Relaxed structures: Fm-3m LiF(100) on P3121 BaZnO2(10-10)

10 cells of LiF(100) on 2 of BaZnO2(10-10), with [011] along [1-210]; the film is strained by +4.5% and −4.4% in the plane and −0.1% along its normal. The learned potential PET-MAD placed the film on the substrate, for up to three pairs of terminations. DFT then relaxed up to 6 Å on each side of the interface, with the rest of the substrate held and the rest of the film rigid, and the same atoms of each slab alone.

The interface (Ba24F90Li90O48Zn24), relaxed in r2SCAN+rVV10:
276
Lattice="5.8628 0 0 0 13.4023 0 0 0 51.2" pbc="T T F"
O 5.218 1.656 6.613
O 5.218 8.357 6.613
Zn 1.134 1.402 6.888
Zn 1.134 8.104 6.888
Zn 4.291 2.989 7.544
Zn 4.291 9.69 7.544
O 2.515 2.436 7.59
O 2.515 9.137 7.59
Ba 3.896 6.457 7.71
Ba 3.896 13.158 7.71
O 1.398 6.549 8.103
O 1.398 13.25 8.103
O 4.978 4.204 8.802
O 4.978 10.905 8.802
Zn 0.502 5.571 9.442
Zn 0.502 12.272 9.442
Ba 0.913 2.254 9.649
Ba 0.913 8.955 9.649
O 4.96 0.233 10.132
O 4.96 6.934 10.132
O 1.249 4.733 11.028
O 1.249 11.434 11.028
Ba 3.94 4.493 11.255
Ba 3.94 11.194 11.255
Zn 4.146 1.11 11.627
Zn 4.146 7.811 11.627
O 2.423 1.955 11.69
O 2.423 8.656 11.69
O 5.354 2.512 12.477
Zn 1.215 3.351 12.517
O 5.354 9.213 12.477
Zn 1.215 10.052 12.517
Ba 1.014 0 12.866
Ba 1.014 6.701 12.866
O 4.259 6.423 13.109
O 4.259 13.124 13.109
O 2.112 4.189 13.99
O 2.112 10.89 13.99
Ba 3.836 2.234 14.622
Zn 3.432 5.584 14.622
Ba 3.836 8.935 14.622
Zn 3.432 12.286 14.622
O 2.112 0.278 15.254
O 2.112 6.979 15.254
O 4.259 4.746 16.135
O 4.259 11.447 16.135
Ba 1.014 4.467 16.378
Ba 1.014 11.169 16.378
Zn 1.215 1.117 16.727
Zn 1.215 7.818 16.727
O 5.354 1.955 16.768
O 5.354 8.656 16.768
O 2.423 2.512 17.554
Zn 4.147 3.351 17.595
O 2.423 9.213 17.554
Zn 4.147 10.052 17.595
Ba 3.945 0 17.944
Ba 3.945 6.701 17.944
O 1.328 6.423 18.186
O 1.328 13.124 18.186
O 5.044 4.189 19.067
O 5.044 10.89 19.067
Ba 0.904 2.234 19.699
Zn 0.501 5.584 19.699
Ba 0.904 8.935 19.699
Zn 0.501 12.286 19.699
O 5.044 0.278 20.332
O 5.044 6.979 20.332
O 1.321 4.714 21.189
O 1.315 11.391 21.185
Ba 3.954 4.454 21.476
Ba 3.949 11.136 21.467
Zn 4.164 1.102 21.82
O 2.452 1.964 21.831
Zn 4.194 7.803 21.857
O 2.46 8.662 21.877
O 5.352 2.492 22.669
Zn 1.202 3.337 22.651
O 5.332 9.21 22.73
Zn 1.193 10.039 22.674
Ba 1.05 0.019 22.923
Ba 1.092 6.702 22.978
O 4.303 13.09 23.244
O 4.354 6.393 23.28
O 2.156 4.162 24.079
O 2.079 10.869 24.151
Ba 3.758 2.222 24.798
Zn 3.554 5.592 24.831
Zn 3.455 12.336 24.79
Ba 3.715 8.962 24.854
O 2.063 0.298 25.29
O 2.147 6.905 25.361
O 4.34 4.433 26.143
Ba 0.986 4.83 26.236
O 4.261 11.33 26.197
Ba 0.885 11.711 26.268
Li 4.146 4.103 28.024
Li 4.021 11.947 28.011
F 2.733 2.695 28.542
F 5.748 13.389 28.538
Li 1.319 1.333 28.6
F 5.739 2.709 28.553
F 2.632 5.37 28.649
Li 4.229 1.323 28.709
F 5.722 5.402 28.699
Li 4.176 6.703 28.712
F 2.753 8.079 28.731
F 5.661 8.069 28.672
F 2.612 10.732 28.68
F 5.728 10.729 28.735
F 2.732 13.369 28.656
Li 1.295 6.783 28.812
Li 4.206 9.433 28.772
Li 1.264 9.367 28.854
Li 1.305 3.955 28.96
Li 1.293 12.114 29.021
F 1.285 1.355 30.637
F 4.226 1.354 30.636
Li 2.796 0.01 30.677
Li 5.634 0.005 30.678
Li 2.794 2.693 30.686
Li 5.638 2.703 30.653
F 1.283 4.019 30.747
F 4.203 4.027 30.733
Li 2.778 5.354 30.688
Li 5.624 5.356 30.676
F 1.274 6.72 30.715
F 4.199 6.712 30.689
Li 5.655 8.05 30.723
Li 2.75 8.056 30.728
F 1.269 9.394 30.741
F 4.2 9.402 30.708
Li 2.776 10.758 30.729
Li 5.62 10.761 30.718
F 1.272 12.089 30.79
F 4.205 12.081 30.764
F 2.748 0.03 32.69
F 5.672 0.029 32.689
Li 1.277 1.357 32.666
Li 4.214 1.357 32.706
F 2.749 2.686 32.679
F 5.674 2.688 32.68
Li 1.274 4.031 32.699
Li 4.21 4.033 32.687
F 2.742 5.377 32.694
F 5.671 5.377 32.691
Li 1.274 6.707 32.691
Li 4.205 6.708 32.703
F 2.746 8.055 32.695
F 5.663 8.053 32.692
Li 1.271 9.402 32.702
Li 4.205 9.4 32.713
F 2.742 10.734 32.707
F 5.668 10.734 32.709
Li 1.274 12.087 32.717
Li 4.207 12.085 32.702
Li 2.743 0.017 34.68
Li 5.674 0.017 34.68
F 1.277 1.357 34.68
F 4.208 1.357 34.68
Li 2.743 2.697 34.68
Li 5.674 2.697 34.68
F 1.277 4.038 34.68
F 4.208 4.038 34.68
Li 2.743 5.378 34.68
Li 5.674 5.378 34.68
F 1.277 6.718 34.68
F 4.208 6.718 34.68
Li 2.743 8.058 34.68
Li 5.674 8.058 34.68
F 1.277 9.399 34.68
F 4.208 9.399 34.68
Li 2.743 10.739 34.68
Li 5.674 10.739 34.68
F 1.277 12.079 34.68
F 4.208 12.079 34.68
F 2.743 0.017 36.662
F 5.674 0.017 36.662
Li 1.277 1.357 36.662
Li 4.208 1.357 36.662
F 2.743 2.697 36.662
F 5.674 2.697 36.662
Li 1.277 4.038 36.662
Li 4.208 4.038 36.662
F 2.743 5.378 36.662
F 5.674 5.378 36.662
Li 1.277 6.718 36.662
Li 4.208 6.718 36.662
F 2.743 8.058 36.662
F 5.674 8.058 36.662
Li 1.277 9.399 36.662
Li 4.208 9.399 36.662
F 2.743 10.739 36.662
F 5.674 10.739 36.662
Li 1.277 12.079 36.662
Li 4.208 12.079 36.662
Li 2.743 0.017 38.645
Li 5.674 0.017 38.645
F 1.277 1.357 38.645
F 4.208 1.357 38.645
Li 2.743 2.697 38.645
Li 5.674 2.697 38.645
F 1.277 4.038 38.645
F 4.208 4.038 38.645
Li 2.743 5.378 38.645
Li 5.674 5.378 38.645
F 1.277 6.718 38.645
F 4.208 6.718 38.645
Li 2.743 8.058 38.645
Li 5.674 8.058 38.645
F 1.277 9.399 38.645
F 4.208 9.399 38.645
Li 2.743 10.739 38.645
Li 5.674 10.739 38.645
F 1.277 12.079 38.645
F 4.208 12.079 38.645
F 2.743 0.017 40.627
F 5.674 0.017 40.627
Li 1.277 1.357 40.627
Li 4.208 1.357 40.627
F 2.743 2.697 40.627
F 5.674 2.697 40.627
Li 1.277 4.038 40.627
Li 4.208 4.038 40.627
F 2.743 5.378 40.627
F 5.674 5.378 40.627
Li 1.277 6.718 40.627
Li 4.208 6.718 40.627
F 2.743 8.058 40.627
F 5.674 8.058 40.627
Li 1.277 9.399 40.627
Li 4.208 9.399 40.627
F 2.743 10.739 40.627
F 5.674 10.739 40.627
Li 1.277 12.079 40.627
Li 4.208 12.079 40.627
Li 2.746 0.019 42.618
Li 5.678 0.019 42.618
F 1.278 1.357 42.61
F 4.21 1.357 42.61
Li 2.746 2.699 42.618
Li 5.678 2.699 42.618
F 1.278 4.037 42.61
F 4.21 4.037 42.61
Li 2.746 5.38 42.618
Li 5.678 5.38 42.618
F 1.278 6.718 42.61
F 4.21 6.718 42.61
Li 2.746 8.06 42.618
Li 5.678 8.06 42.618
F 1.278 9.398 42.61
F 4.21 9.398 42.61
Li 2.746 10.741 42.618
Li 5.678 10.741 42.618
F 1.278 12.079 42.61
F 4.21 12.079 42.61
Li 1.277 1.355 44.548
Li 4.209 1.355 44.548
Li 1.277 4.035 44.548
Li 4.209 4.035 44.548
Li 1.277 6.716 44.548
Li 4.209 6.716 44.548
Li 1.277 9.396 44.548
Li 4.209 9.396 44.548
Li 1.277 12.077 44.548
Li 4.209 12.077 44.548
F 2.747 0.017 44.63
F 5.678 0.017 44.63
F 2.747 2.697 44.63
F 5.678 2.697 44.63
F 2.747 5.378 44.63
F 5.678 5.378 44.63
F 2.747 8.058 44.63
F 5.678 8.058 44.63
F 2.747 10.739 44.63
F 5.678 10.739 44.63
